Relaxed crystal structures

In4Sn2Bi (I4/mmm), relaxed in r2SCAN:
{"group": "I4/mmm", "cell": {"a": 3.325, "c": 35.168}, "sites": [["Bi", "2a", 0, 0, 0], ["In", "4e", 0, 0, 0.424], ["Sn", "4e", 0, 0, 0.1467], ["In", "4e", 0, 0, 0.285]]}

In4Sn2Bi (I4/mmm), relaxed in PBEsol:
{"group": "I4/mmm", "cell": {"a": 3.309, "c": 34.32}, "sites": [["Bi", "2a", 0, 0, 0], ["In", "4e", 0, 0, 0.4247], ["Sn", "4e", 0, 0, 0.1461], ["In", "4e", 0, 0, 0.2848]]}

Tl4Pb2Bi (Immm), relaxed in r2SCAN:
{"group": "Immm", "cell": {"a": 3.423, "b": 5.326, "c": 23.779}, "sites": [["Bi", "2a", 0, 0, 0], ["Tl", "4i", 0, 0, 0.4303], ["Pb", "4i", 0, 0, 0.1444], ["Tl", "4i", 0, 0, 0.289]]}

Sn2BiSb4 (R-3m), relaxed in r2SCAN:
{"group": "R-3m", "cell": {"a": 4.366, "c": 37.907}, "sites": [["Bi", "3a", 0, 0, 0], ["Sn", "6c", 0, 0, 0.2831], ["Sb", "6c", 0, 0, 0.428], ["Sb", "6c", 0, 0, 0.1441]]}

Hg2In4Bi (P-1), relaxed in r2SCAN:
{"group": "P-1", "cell": {"a": 6.688, "b": 5.609, "c": 6.428, "alpha": 111.51, "beta": 117.23, "gamma": 93.9}, "sites": [["Bi", "1a", 0, 0, 0], ["Hg", "2i", 0.1513, 0.2861, 0.5851], ["In", "2i", 0.2952, 0.5813, 0.1445], ["In", "2i", 0.593, 0.1557, 0.291]]}

Cd2In4Bi (P-1), relaxed in r2SCAN:
{"group": "P-1", "cell": {"a": 6.426, "b": 5.898, "c": 6.172, "alpha": 107.28, "beta": 112.86, "gamma": 103.49}, "sites": [["Bi", "1a", 0, 0, 0], ["Cd", "2i", 0.1738, 0.2634, 0.5995], ["In", "2i", 0.2843, 0.6084, 0.1486], ["In", "2i", 0.6207, 0.1814, 0.2891]]}

Au2In4Bi (R-3m), relaxed in r2SCAN:
{"group": "R-3m", "cell": {"a": 4.578, "c": 29.812}, "sites": [["Bi", "3a", 0, 0, 0], ["Au", "6c", 0, 0, 0.1037], ["In", "6c", 0, 0, 0.3958], ["In", "6c", 0, 0, 0.1994]]}

Ag2Au4Bi (Cmcm), relaxed in r2SCAN:
{"group": "Cmcm", "cell": {"a": 4.005, "b": 33.907, "c": 4.058}, "sites": [["Au", "4c", 0, 0.0321, 0.25], ["Au", "4c", 0, 0.4678, 0.25], ["Ag", "4c", 0, 0.9052, 0.25], ["Ag", "4c", 0, 0.5941, 0.25], ["Au", "4c", 0, 0.1577, 0.25], ["Au", "4c", 0, 0.3426, 0.25], ["Bi", "4c", 0, 0.7766, 0.25]]}

Au4Be2Bi (Cmcm), relaxed in r2SCAN:
{"group": "Cmcm", "cell": {"a": 4.121, "b": 28.256, "c": 4.136}, "sites": [["Au", "4c", 0, 0.0388, 0.25], ["Au", "4c", 0, 0.4614, 0.25], ["Be", "4c", 0, 0.9108, 0.25], ["Be", "4c", 0, 0.5894, 0.25], ["Au", "4c", 0, 0.14, 0.25], ["Au", "4c", 0, 0.3602, 0.25], ["Bi", "4c", 0, 0.784, 0.25]]}

Cu2Al4Bi (I4/mmm), relaxed in r2SCAN:
{"group": "I4/mmm", "cell": {"a": 4.135, "c": 30.608}, "sites": [["Cu", "2a", 0, 0, 0], ["Cu", "2b", 0, 0, 0.5], ["Cu", "4e", 0, 0, 0.4043], ["Al", "8g", 0, 0.5, 0.0499], ["Al", "8g", 0, 0.5, 0.1403], ["Bi", "4e", 0, 0, 0.2035]]}

Cu2Ga4Bi (I4/mmm), relaxed in PBEsol:
{"group": "I4/mmm", "cell": {"a": 3.952, "c": 31.287}, "sites": [["Ga", "8g", 0, 0.5, 0.0398], ["Cu", "4e", 0, 0, 0.0903], ["Cu", "4e", 0, 0, 0.4067], ["Ga", "8g", 0, 0.5, 0.1466], ["Bi", "4e", 0, 0, 0.2195]]}

Cu2Ga4Bi (I4/mmm), relaxed in PBEsol:
{"group": "I4/mmm", "cell": {"a": 4.221, "c": 28.447}, "sites": [["Cu", "2a", 0, 0, 0], ["Cu", "2b", 0, 0, 0.5], ["Cu", "4e", 0, 0, 0.3998], ["Ga", "8g", 0, 0.5, 0.0527], ["Ga", "8g", 0, 0.5, 0.1478], ["Bi", "4e", 0, 0, 0.2168]]}

Ag4Au2Bi (Cmcm), relaxed in r2SCAN:
{"group": "Cmcm", "cell": {"a": 4.149, "b": 32.851, "c": 4.048}, "sites": [["Au", "4c", 0, 0.0315, 0.25], ["Ag", "4c", 0, 0.4686, 0.25], ["Ag", "4c", 0, 0.9057, 0.25], ["Ag", "4c", 0, 0.5937, 0.25], ["Au", "4c", 0, 0.1571, 0.25], ["Ag", "4c", 0, 0.3434, 0.25], ["Bi", "4c", 0, 0.7766, 0.25]]}
